Relaxed structures from a DFT study of the ligand transfer F* + BCl3 → Cl* + BFCl2, which hands Cl to the added Hf atom (originally bonded to 6 F) on HfF4(100) with one added HfF4 unit

They can include metastable forms and reference structures, such as a clean host or a free molecule. Learned potentials proposed many of the starting structures, and made any amorphous part.

A slab (132 F and 33 Hf atoms), relaxed in r2SCAN+rVV10 with the first 54 atoms held:
165
Lattice="12.5099 0 0 -3.1301 12.1119 0 0 0 30" pbc="T T F"
F 6.862 3.337 6
F -0.847 4.198 6.009
F -0.958 9.393 6
F 3.844 10.254 6.009
F 12.185 1.041 6.611
F 3.534 3.062 6.595
F 4.365 7.097 6.611
F 8.224 9.118 6.595
F 9.27 5.714 6.898
F 1.45 11.769 6.898
F 7.005 0.626 7.086
F -0.815 6.682 7.086
F 9.272 3.13 7.294
F 1.452 9.186 7.294
Hf 7.364 2.529 7.61
Hf 10.753 4.718 7.566
Hf -0.456 8.585 7.61
Hf 2.933 10.774 7.566
F 1.586 2.205 8.095
F 6.276 8.261 8.095
F 4.196 5.037 8.199
F 8.885 11.093 8.199
F 5.468 2.561 8.308
F 10.158 8.617 8.308
F 11.482 2.902 8.389
F 3.661 8.958 8.389
Hf -0.117 1.059 8.47
Hf 3.429 3.119 8.461
Hf 4.573 7.115 8.47
Hf 8.118 9.175 8.461
F 7.421 4.031 8.985
F -0.319 5.206 9.028
F -0.399 10.087 8.985
F 4.371 11.262 9.028
F 1.973 4.347 9.243
F 6.662 10.404 9.243
F 10.512 0.708 9.254
F 3.602 1.217 9.28
F 8.157 1.512 9.276
F 6.129 6.044 9.302
F 2.691 6.764 9.254
F 8.292 7.274 9.28
F 0.337 7.568 9.277
F -1.691 12.1 9.302
F 9.638 5.04 9.384
F 1.818 11.096 9.384
F 0.243 1.979 10.409
F 4.248 3.604 10.396
Hf 7.881 5.522 10.368
Hf 1.084 5.927 10.354
F 4.932 8.034 10.409
F 8.938 9.661 10.396
Hf 0.06 11.578 10.368
Hf 5.774 11.983 10.354
F 7.172 0.333 11.418
F 6.29 4.59 11.42
F 2.769 5.385 11.432
F -0.666 6.397 11.399
F 0.864 9.91 11.369
F 5.279 10.255 11.45
F -1.517 10.651 11.422
F 7.441 11.437 11.421
F 4.658 0.383 11.51
F 2.287 0.935 11.505
F 9.456 1.516 11.521
F 8.684 3.913 11.46
F 0.605 4.204 11.473
F 9.35 6.43 11.518
F 6.974 6.969 11.521
F 1.626 7.548 11.537
F -0.025 0.387 12.273
Hf 0.913 2.27 12.334
Hf 4.388 4.418 12.319
F 4.694 6.43 12.332
Hf 5.606 8.325 12.335
F 7.473 9.126 12.349
Hf 9.068 10.482 12.299
F 2.797 3.074 12.392
F 5.201 2.569 12.731
F 3.613 8.591 12.744
F 9.86 8.627 12.737
F 11.439 2.581 12.774
F 2.599 10.794 12.936
Hf 5.98 0.7 13.124
F 7.566 2.05 13.134
Hf 9.425 2.867 13.132
F 10.339 4.76 13.146
Hf 10.653 6.775 13.129
F -0.266 8.161 13.148
Hf 1.613 8.955 13.072
F -0.113 5.771 13.796
F 0.322 10.407 13.761
F 8.04 4.217 13.947
F 5.657 4.759 13.948
F 5.595 9.677 13.93
F -2.171 10.841 13.908
F 4.09 0.564 13.993
F 9.733 0.948 14.019
F 1.546 1.145 13.971
F 0.975 3.572 14.004
F 3.154 4.917 14.025
F 8.676 6.6 13.986
F 6.269 7.274 14.041
F 7.864 10.931 13.961
F 4.463 11.825 14.011
F 1.915 7.145 14.093
F 2.407 9.455 15.023
Hf -0.657 11.706 15.028
F 6.143 1.4 15.102
F 10.036 3.155 15.069
Hf 1.397 5.316 15.063
Hf 7.153 5.685 15.087
F -1.744 7.345 15.058
Hf 6.16 11.301 15.103
F -0.9 9.718 15.721
F -0.276 4.393 16.035
F 2.82 1.366 16.053
F 6.98 9.686 16.068
F 6.726 3.849 16.168
F 8.832 5.154 16.189
F 5.397 6.017 16.181
F 0.424 6.734 16.157
F 4.498 10.434 16.178
F 1.041 11.308 16.2
F 8.426 0.719 16.27
F 2.148 3.893 16.42
F 2.809 6.3 16.36
F 7.533 7.226 16.433
F -2.181 11.856 16.401
F 7.648 12.048 16.37
Hf 2.581 10.191 16.942
Hf 6.97 1.976 16.998
Hf 10.444 4.098 16.984
F 11.335 2.199 17.069
F 4.934 2.331 17.146
Hf -0.927 8.069 17.063
F 1.113 8.825 17.054
F 9.597 8.488 17.192
F 10.758 6.105 17.282
F 6.254 0.001 17.407
F 8.761 2.926 17.379
F 3.616 8.516 17.581
Hf 3.03 2.588 17.778
Hf 4.178 6.525 17.824
Hf 12.104 0.46 17.905
F 1.073 1.937 17.931
Hf 7.583 8.734 17.91
F 4.082 4.515 17.951
F -0.917 9.925 18.125
F 8.59 10.555 18.17
F 3.385 0.67 18.394
F 5.939 7.261 18.377
F 6.126 9.807 18.536
F 10.721 4.017 18.835
F -0.361 7.546 18.785
F 1.669 10.51 18.807
F 6.826 2.107 18.865
F 10.964 0.809 19.343
F -2.05 11.939 19.317
F 3.282 6.555 19.467
F 8.277 7.988 19.489
F 2.802 2.999 19.594
Hf -0.185 11.112 19.672
F -0.661 9.757 20.874
F 3.707 0.113 20.989

A slab (1 B, 3 Cl, 132 F and 33 Hf atoms), relaxed in r2SCAN+rVV10 with the first 54 atoms held:
169
Lattice="12.5099 0 0 -3.1301 12.1119 0 0 0 30" pbc="T T F"
F 6.862 3.337 6
F -0.847 4.198 6.009
F -0.958 9.393 6
F 3.844 10.254 6.009
F 12.185 1.041 6.611
F 3.534 3.062 6.595
F 4.365 7.097 6.611
F 8.224 9.118 6.595
F 9.27 5.714 6.898
F 1.45 11.769 6.898
F 7.005 0.626 7.086
F -0.815 6.682 7.086
F 9.272 3.13 7.294
F 1.452 9.186 7.294
Hf 7.364 2.529 7.61
Hf 10.753 4.718 7.566
Hf -0.456 8.585 7.61
Hf 2.933 10.774 7.566
F 1.586 2.205 8.095
F 6.276 8.261 8.095
F 4.196 5.037 8.199
F 8.885 11.093 8.199
F 5.468 2.561 8.308
F 10.158 8.617 8.308
F 11.482 2.902 8.389
F 3.661 8.958 8.389
Hf -0.117 1.059 8.47
Hf 3.429 3.119 8.461
Hf 4.573 7.115 8.47
Hf 8.118 9.175 8.461
F 7.421 4.031 8.985
F -0.319 5.206 9.028
F -0.399 10.087 8.985
F 4.371 11.262 9.028
F 1.973 4.347 9.243
F 6.662 10.404 9.243
F 10.512 0.708 9.254
F 3.602 1.217 9.28
F 8.157 1.512 9.276
F 6.129 6.044 9.302
F 2.691 6.764 9.254
F 8.292 7.274 9.28
F 0.337 7.568 9.277
F -1.691 12.1 9.302
F 9.638 5.04 9.384
F 1.818 11.096 9.384
F 0.243 1.979 10.409
F 4.248 3.604 10.396
Hf 7.881 5.522 10.368
Hf 1.084 5.927 10.354
F 4.932 8.034 10.409
F 8.938 9.661 10.396
Hf 0.06 11.578 10.368
Hf 5.774 11.983 10.354
F 7.171 0.328 11.42
F 6.289 4.592 11.419
F 2.77 5.388 11.431
F -0.663 6.391 11.404
F 0.854 9.917 11.383
F 5.284 10.255 11.448
F -1.521 10.653 11.415
F 7.447 11.443 11.42
F 4.657 0.388 11.507
F 2.285 0.932 11.512
F 9.455 1.519 11.515
F 8.679 3.915 11.463
F 0.609 4.203 11.472
F 9.352 6.432 11.517
F 6.975 6.971 11.519
F 1.627 7.551 11.533
F -0.02 0.391 12.293
Hf 0.914 2.269 12.337
Hf 4.389 4.42 12.318
F 4.695 6.432 12.335
Hf 5.608 8.325 12.332
F 7.474 9.129 12.347
Hf 9.07 10.482 12.298
F 2.796 3.076 12.391
F 5.196 2.571 12.732
F 3.614 8.593 12.736
F 9.86 8.627 12.735
F 11.438 2.584 12.765
F 2.587 10.796 12.934
Hf 5.974 0.702 13.124
F 7.564 2.048 13.126
Hf 9.424 2.866 13.13
F 10.335 4.761 13.142
Hf 10.652 6.776 13.132
F -0.264 8.154 13.142
Hf 1.617 8.95 13.074
F -0.124 5.769 13.813
F 0.328 10.373 13.813
F 5.66 4.761 13.947
F 5.594 9.679 13.924
F -2.151 10.837 13.895
F 4.078 0.555 13.994
F 9.727 0.943 14.005
F 1.563 1.163 13.995
F 0.969 3.576 14
F 8.04 4.206 13.961
F 3.155 4.917 14.022
F 8.68 6.595 13.986
F 6.281 7.279 14.036
F 7.872 10.931 13.964
F 4.446 11.823 14.019
F 1.915 7.137 14.095
F 2.438 9.444 15.012
Hf -0.661 11.705 15.04
F 6.125 1.425 15.091
F 10.059 3.153 15.061
Hf 1.401 5.309 15.065
Hf 7.153 5.687 15.088
F -1.745 7.372 15.06
Hf 6.157 11.299 15.098
F -0.937 9.748 15.792
F -0.249 4.384 16.062
F 6.99 9.686 16.061
F 8.412 0.731 16.243
F 2.839 1.299 16.154
F 6.711 3.873 16.188
F 8.84 5.155 16.18
F 5.391 6.055 16.16
F 0.418 6.727 16.154
F 4.518 10.43 16.183
F 1.045 11.296 16.197
F -2.237 11.863 16.35
F 2.184 3.858 16.387
F 2.797 6.276 16.38
F 7.552 7.226 16.435
F 7.618 12.065 16.367
Hf 2.592 10.185 16.927
Hf 6.964 1.981 16.99
Hf 10.447 4.098 16.98
F 1.112 8.814 17.021
F 11.339 2.208 17.077
Hf -0.912 8.061 17.075
F 4.934 2.328 17.181
F 10.766 6.107 17.272
F 9.623 8.496 17.251
F 6.257 0.002 17.375
F 8.762 2.929 17.351
F 3.617 8.505 17.571
Hf 3.025 2.624 17.815
Hf 4.185 6.523 17.829
Hf 12.095 0.455 17.889
F 1.088 1.901 17.923
F 4.132 4.514 17.938
Hf 7.571 8.728 17.913
F -0.84 9.943 18.223
F 8.534 10.557 18.154
F 5.956 7.228 18.385
F 6.084 9.77 18.518
F 3.464 0.793 18.644
F 1.668 10.512 18.744
F 10.687 4.028 18.836
F -0.353 7.533 18.794
F 6.875 2.074 18.86
F -2.051 11.846 19.19
F 11.005 0.82 19.364
F 2.579 3.257 19.522
F 3.291 6.542 19.47
F 8.26 8.022 19.513
Hf -0.158 11.128 19.717
F -0.349 9.709 20.908
F 1.55 11.781 20.868
Cl 2.35 0.613 21.602
Cl 4.99 2.224 21.583
B 4.336 0.612 21.952
Cl 1.535 12.011 23.535

A slab (1 B, 3 Cl, 132 F and 33 Hf atoms), relaxed in r2SCAN+rVV10 with the first 54 atoms held:
169
Lattice="12.5099 0 0 -3.1301 12.1119 0 0 0 30" pbc="T T F"
F 6.862 3.337 6
F -0.847 4.198 6.009
F -0.958 9.393 6
F 3.844 10.254 6.009
F 12.185 1.041 6.611
F 3.534 3.062 6.595
F 4.365 7.097 6.611
F 8.224 9.118 6.595
F 9.27 5.714 6.898
F 1.45 11.769 6.898
F 7.005 0.626 7.086
F -0.815 6.682 7.086
F 9.272 3.13 7.294
F 1.452 9.186 7.294
Hf 7.364 2.529 7.61
Hf 10.753 4.718 7.566
Hf -0.456 8.585 7.61
Hf 2.933 10.774 7.566
F 1.586 2.205 8.095
F 6.276 8.261 8.095
F 4.196 5.037 8.199
F 8.885 11.093 8.199
F 5.468 2.561 8.308
F 10.158 8.617 8.308
F 11.482 2.902 8.389
F 3.661 8.958 8.389
Hf -0.117 1.059 8.47
Hf 3.429 3.119 8.461
Hf 4.573 7.115 8.47
Hf 8.118 9.175 8.461
F 7.421 4.031 8.985
F -0.319 5.206 9.028
F -0.399 10.087 8.985
F 4.371 11.262 9.028
F 1.973 4.347 9.243
F 6.662 10.404 9.243
F 10.512 0.708 9.254
F 3.602 1.217 9.28
F 8.157 1.512 9.276
F 6.129 6.044 9.302
F 2.691 6.764 9.254
F 8.292 7.274 9.28
F 0.337 7.568 9.277
F -1.691 12.1 9.302
F 9.638 5.04 9.384
F 1.818 11.096 9.384
F 0.243 1.979 10.409
F 4.248 3.604 10.396
Hf 7.881 5.522 10.368
Hf 1.084 5.927 10.354
F 4.932 8.034 10.409
F 8.938 9.661 10.396
Hf 0.06 11.578 10.368
Hf 5.774 11.983 10.354
F 7.161 0.316 11.421
F 8.641 3.896 11.44
F 6.274 4.612 11.417
F 2.773 5.395 11.433
F -0.655 6.358 11.426
F 0.885 9.95 11.418
F 5.299 10.258 11.446
F -1.517 10.653 11.42
F 7.467 11.455 11.412
F 4.678 0.374 11.497
F 2.292 0.926 11.526
F 9.446 1.515 11.512
F 0.62 4.196 11.472
F 9.335 6.449 11.524
F 6.967 6.977 11.511
F 1.636 7.569 11.499
F 0.006 0.386 12.331
Hf 0.915 2.267 12.34
Hf 4.381 4.425 12.317
Hf 5.607 8.326 12.327
Hf 9.077 10.481 12.306
F 2.787 3.077 12.386
F 4.678 6.447 12.371
F 7.478 9.132 12.354
F 5.191 2.578 12.711
F 11.435 2.576 12.729
F 3.605 8.632 12.708
F 9.871 8.629 12.707
F 10.321 4.76 13.024
Hf 5.958 0.714 13.123
F 7.552 2.07 13.12
Hf 9.426 2.876 13.103
Hf 10.648 6.783 13.145
F -0.239 8.1 13.092
Hf 1.615 8.923 13.104
F 2.528 10.811 13.112
F 0.246 10.301 13.825
F 3.982 0.62 13.905
F 5.677 4.753 13.929
F 5.577 9.664 13.915
F -2.146 10.809 13.936
F 7.854 10.955 13.946
F 4.493 11.857 13.923
F 9.747 1.002 14.022
F 0.923 3.597 13.986
F 8.061 4.206 13.978
F 3.177 4.857 14.039
F -0.255 5.737 13.961
F 1.917 6.989 13.969
F 6.332 7.269 14.015
F 1.564 1.207 14.059
F 8.747 6.571 14.055
F 10.152 3.267 15.004
F -1.706 7.607 15.023
Hf -0.618 11.723 15.03
F 6.072 1.423 15.082
Hf 1.405 5.287 15.07
Hf 7.141 5.672 15.085
F 2.328 9.185 15.072
Hf 6.126 11.314 15.059
F 1.354 11.298 15.816
F 6.957 9.696 16.027
F 5.374 6.048 16.122
F 0.469 6.867 16.068
F -0.79 9.931 16.089
F 4.457 10.486 16.093
F 8.377 0.765 16.17
F 6.643 3.846 16.178
F -0.122 4.413 16.229
F -2.319 11.941 16.235
F 2.297 3.706 16.255
F 8.754 5.123 16.253
F 7.549 12.08 16.342
F 2.929 1.061 16.424
F 2.736 6.123 16.443
F 7.537 7.235 16.401
Hf 10.439 4.115 16.943
Hf 6.942 1.976 17.001
F 11.307 2.235 17.003
Hf 2.591 10.19 16.963
F 10.745 6.128 17.051
Hf -0.889 8.048 17.098
F 3.716 8.384 17.163
F 9.635 8.483 17.181
F 4.9 2.268 17.327
F 8.775 2.904 17.297
F 1.15 8.814 17.336
F 6.306 0.038 17.379
Hf 12.052 0.489 17.79
Hf 4.208 6.531 17.797
F 1.041 1.961 17.864
Hf 2.977 2.674 17.868
Hf 7.611 8.742 17.853
F 4.172 4.514 17.966
F 8.595 10.568 18.05
F 1.152 11.045 18.236
F 5.97 7.26 18.36
F 6.179 9.831 18.487
F -1.08 9.694 18.613
F -0.415 7.265 18.749
F 10.651 4.105 18.803
F 6.925 2.13 18.878
F -2.095 11.94 19.091
F 3.257 1.06 19.16
F 10.939 0.812 19.264
F 2.351 3.573 19.398
F 3.295 6.701 19.426
F 8.304 8.042 19.46
Cl 3.595 10.084 19.476
Hf -0.297 11.197 19.692
Cl 0.959 9.112 20.685
F 1.682 11.624 20.654
B 2.352 10.381 20.897
F -0.93 11.382 21.448
Cl 3.183 10.317 22.447

A slab (1 B, 3 Cl, 132 F and 33 Hf atoms), relaxed in r2SCAN+rVV10 with the first 54 atoms held:
169
Lattice="12.5099 0 0 -3.1301 12.1119 0 0 0 30" pbc="T T F"
F 6.862 3.337 6
F -0.847 4.198 6.009
F -0.958 9.393 6
F 3.844 10.254 6.009
F 12.185 1.041 6.611
F 3.534 3.062 6.595
F 4.365 7.097 6.611
F 8.224 9.118 6.595
F 9.27 5.714 6.898
F 1.45 11.769 6.898
F 7.005 0.626 7.086
F -0.815 6.682 7.086
F 9.272 3.13 7.294
F 1.452 9.186 7.294
Hf 7.364 2.529 7.61
Hf 10.753 4.718 7.566
Hf -0.456 8.585 7.61
Hf 2.933 10.774 7.566
F 1.586 2.205 8.095
F 6.276 8.261 8.095
F 4.196 5.037 8.199
F 8.885 11.093 8.199
F 5.468 2.561 8.308
F 10.158 8.617 8.308
F 11.482 2.902 8.389
F 3.661 8.958 8.389
Hf -0.117 1.059 8.47
Hf 3.429 3.119 8.461
Hf 4.573 7.115 8.47
Hf 8.118 9.175 8.461
F 7.421 4.031 8.985
F -0.319 5.206 9.028
F -0.399 10.087 8.985
F 4.371 11.262 9.028
F 1.973 4.347 9.243
F 6.662 10.404 9.243
F 10.512 0.708 9.254
F 3.602 1.217 9.28
F 8.157 1.512 9.276
F 6.129 6.044 9.302
F 2.691 6.764 9.254
F 8.292 7.274 9.28
F 0.337 7.568 9.277
F -1.691 12.1 9.302
F 9.638 5.04 9.384
F 1.818 11.096 9.384
F 0.243 1.979 10.409
F 4.248 3.604 10.396
Hf 7.881 5.522 10.368
Hf 1.084 5.927 10.354
F 4.932 8.034 10.409
F 8.938 9.661 10.396
Hf 0.06 11.578 10.368
Hf 5.774 11.983 10.354
F 7.173 0.328 11.423
F 6.287 4.592 11.42
F 2.768 5.389 11.436
F -0.664 6.388 11.404
F 0.861 9.926 11.392
F 5.283 10.254 11.446
F -1.517 10.651 11.418
F 7.444 11.44 11.421
F 4.667 0.385 11.501
F 2.289 0.932 11.511
F 9.453 1.519 11.516
F 8.677 3.911 11.457
F 0.608 4.203 11.473
F 9.348 6.43 11.522
F 6.973 6.969 11.522
F 1.63 7.558 11.523
F -0.019 0.386 12.281
Hf 0.912 2.27 12.335
Hf 4.387 4.419 12.319
F 4.691 6.433 12.338
Hf 5.608 8.325 12.332
F 7.476 9.126 12.348
Hf 9.072 10.481 12.297
F 2.794 3.075 12.389
F 5.196 2.571 12.734
F 3.615 8.6 12.736
F 9.863 8.626 12.727
F 11.438 2.583 12.765
F 2.581 10.796 12.971
Hf 5.975 0.701 13.124
F 7.562 2.052 13.135
Hf 9.423 2.868 13.126
F 10.333 4.761 13.136
Hf 10.651 6.777 13.135
F -0.259 8.147 13.131
Hf 1.617 8.943 13.078
F -0.134 5.766 13.82
F 0.32 10.355 13.827
F 5.659 4.762 13.947
F 5.598 9.681 13.921
F -2.152 10.828 13.906
F 4.063 0.555 13.963
F 9.738 0.95 14.005
F 1.543 1.156 13.985
F 0.969 3.576 14.004
F 8.04 4.216 13.952
F 3.16 4.902 14.032
F 8.685 6.598 14.002
F 6.275 7.276 14.042
F 7.875 10.934 13.96
F 4.462 11.83 14.006
F 1.926 7.113 14.062
F 2.415 9.4 15.036
Hf -0.658 11.711 15.033
F 6.117 1.403 15.099
F 10.051 3.163 15.06
Hf 1.401 5.312 15.065
Hf 7.147 5.685 15.091
F -1.738 7.411 15.052
Hf 6.163 11.303 15.094
F -0.923 9.789 15.853
F 2.844 1.345 16.087
F -0.249 4.403 16.067
F 0.431 6.771 16.12
F 6.989 9.686 16.053
F 8.427 0.738 16.236
F 6.707 3.846 16.17
F 8.814 5.14 16.196
F 5.388 6.017 16.183
F 4.509 10.43 16.164
F 1.084 11.326 16.158
F 2.173 3.88 16.414
F 2.799 6.297 16.367
F 7.528 7.225 16.437
F -2.214 11.904 16.366
F 7.632 12.055 16.366
Hf 2.591 10.199 16.932
Hf 6.974 1.976 16.993
Hf 10.444 4.096 16.975
F 11.336 2.209 17.056
Hf -0.922 8.049 17.091
F 1.097 8.862 17.096
F 4.934 2.307 17.191
F 10.742 6.105 17.233
F 9.599 8.465 17.232
F 6.297 0.007 17.381
F 8.766 2.923 17.371
F 3.607 8.514 17.583
Hf 3.028 2.583 17.793
Hf 4.171 6.525 17.83
Hf 12.097 0.47 17.896
F 1.071 1.971 17.925
Hf 7.574 8.741 17.907
F 4.07 4.511 17.961
F 8.578 10.56 18.153
F -0.947 9.796 18.332
F 3.385 0.62 18.448
F 5.929 7.261 18.377
F 6.106 9.814 18.509
F -0.285 7.39 18.739
F 1.682 10.638 18.748
F 10.713 4.036 18.828
F 6.855 2.096 18.864
F -2.042 11.956 19.213
F 10.946 0.82 19.327
F 3.287 6.553 19.479
F 8.231 8.012 19.508
F 2.836 2.965 19.617
Hf -0.175 11.129 19.72
F -1.649 10.246 21.013
F 3.346 0.231 21.092
Cl 0.786 9.261 21.1
Cl -1.82 7.667 21.706
B -1.096 9.252 21.955
Cl -0.976 9.922 23.583

A slab (1 Cl, 131 F and 33 Hf atoms), relaxed in r2SCAN+rVV10 with the first 54 atoms held:
165
Lattice="12.5099 0 0 -3.1301 12.1119 0 0 0 30" pbc="T T F"
F 6.862 3.337 6
F -0.847 4.198 6.009
F -0.958 9.393 6
F 3.844 10.254 6.009
F 12.185 1.041 6.611
F 3.534 3.062 6.595
F 4.365 7.097 6.611
F 8.224 9.118 6.595
F 9.27 5.714 6.898
F 1.45 11.769 6.898
F 7.005 0.626 7.086
F -0.815 6.682 7.086
F 9.272 3.13 7.294
F 1.452 9.186 7.294
Hf 7.364 2.529 7.61
Hf 10.753 4.718 7.566
Hf -0.456 8.585 7.61
Hf 2.933 10.774 7.566
F 1.586 2.205 8.095
F 6.276 8.261 8.095
F 4.196 5.037 8.199
F 8.885 11.093 8.199
F 5.468 2.561 8.308
F 10.158 8.617 8.308
F 11.482 2.902 8.389
F 3.661 8.958 8.389
Hf -0.117 1.059 8.47
Hf 3.429 3.119 8.461
Hf 4.573 7.115 8.47
Hf 8.118 9.175 8.461
F 7.421 4.031 8.985
F -0.319 5.206 9.028
F -0.399 10.087 8.985
F 4.371 11.262 9.028
F 1.973 4.347 9.243
F 6.662 10.404 9.243
F 10.512 0.708 9.254
F 3.602 1.217 9.28
F 8.157 1.512 9.276
F 6.129 6.044 9.302
F 2.691 6.764 9.254
F 8.292 7.274 9.28
F 0.337 7.568 9.277
F -1.691 12.1 9.302
F 9.638 5.04 9.384
F 1.818 11.096 9.384
F 0.243 1.979 10.409
F 4.248 3.604 10.396
Hf 7.881 5.522 10.368
Hf 1.084 5.927 10.354
F 4.932 8.034 10.409
F 8.938 9.661 10.396
Hf 0.06 11.578 10.368
Hf 5.774 11.983 10.354
F 7.174 0.336 11.421
F 6.291 4.59 11.42
F 2.769 5.385 11.432
F -0.667 6.396 11.397
F 0.862 9.911 11.372
F 5.278 10.254 11.45
F -1.517 10.652 11.421
F 7.439 11.436 11.422
F 4.66 0.384 11.506
F 2.287 0.936 11.506
F 9.456 1.517 11.521
F 8.685 3.912 11.459
F 0.605 4.204 11.472
F 9.35 6.429 11.52
F 6.974 6.969 11.521
F 1.626 7.548 11.537
F -0.026 0.387 12.27
Hf 0.913 2.27 12.334
Hf 4.389 4.418 12.319
F 4.694 6.429 12.33
Hf 5.606 8.325 12.334
F 7.472 9.126 12.347
Hf 9.068 10.482 12.298
F 2.798 3.074 12.394
F 5.204 2.57 12.731
F 3.613 8.59 12.743
F 9.86 8.628 12.737
F 11.439 2.581 12.776
F 2.597 10.794 12.932
Hf 5.979 0.699 13.125
F 7.567 2.049 13.145
Hf 9.424 2.867 13.131
F 10.34 4.761 13.149
Hf 10.654 6.776 13.128
F -0.266 8.161 13.142
Hf 1.615 8.955 13.073
F -0.111 5.774 13.792
F 0.324 10.398 13.774
F 8.038 4.226 13.937
F 5.654 4.76 13.95
F 5.595 9.676 13.931
F -2.167 10.842 13.906
F 4.083 0.562 13.981
F 9.734 0.943 14.016
F 1.539 1.145 13.97
F 0.975 3.573 14.002
F 3.153 4.92 14.024
F 8.681 6.605 13.991
F 6.27 7.273 14.041
F 7.867 10.927 13.963
F 4.46 11.821 14.014
F 1.913 7.148 14.097
F 2.42 9.459 15.022
Hf -0.657 11.71 15.028
F 6.133 1.39 15.106
F 10.023 3.151 15.07
Hf 1.397 5.315 15.061
Hf 7.155 5.685 15.086
F -1.736 7.354 15.058
Hf 6.159 11.299 15.103
F -0.911 9.731 15.736
F 2.824 1.381 16.036
F -0.285 4.39 16.026
F 6.982 9.685 16.069
F 6.725 3.84 16.161
F 8.826 5.151 16.189
F 5.402 6.01 16.186
F 0.423 6.724 16.16
F 4.501 10.432 16.187
F 1.046 11.314 16.192
F 8.425 0.72 16.268
F 2.14 3.897 16.421
F 2.811 6.303 16.359
F 7.538 7.228 16.432
F -2.178 11.87 16.403
F 7.647 12.046 16.37
Hf 2.579 10.192 16.944
Hf 6.97 1.973 17
Hf 10.441 4.098 16.982
F 1.109 8.824 17.033
F 11.325 2.198 17.064
Hf -0.923 8.067 17.061
F 4.934 2.321 17.16
F 9.604 8.49 17.2
F 10.751 6.106 17.277
F 8.76 2.927 17.383
F 3.126 12.11 17.415
F 3.606 8.513 17.591
Hf 3.026 2.585 17.77
Hf 4.181 6.524 17.823
Hf 12.101 0.467 17.903
F 1.064 1.955 17.923
F 4.073 4.511 17.944
Hf 7.587 8.737 17.911
F -0.899 9.917 18.146
F 8.598 10.559 18.168
F 3.348 0.644 18.358
F 5.94 7.271 18.369
F 6.136 9.814 18.541
F 10.73 4.019 18.832
F -0.337 7.521 18.77
F 1.654 10.501 18.801
F 6.834 2.108 18.867
F 10.961 0.811 19.342
F -2.049 11.964 19.312
F 3.319 6.536 19.483
F 8.277 7.985 19.49
F 2.823 2.964 19.596
Hf -0.194 11.128 19.679
F 3.82 0.146 20.897
Cl -0.866 9.587 21.264
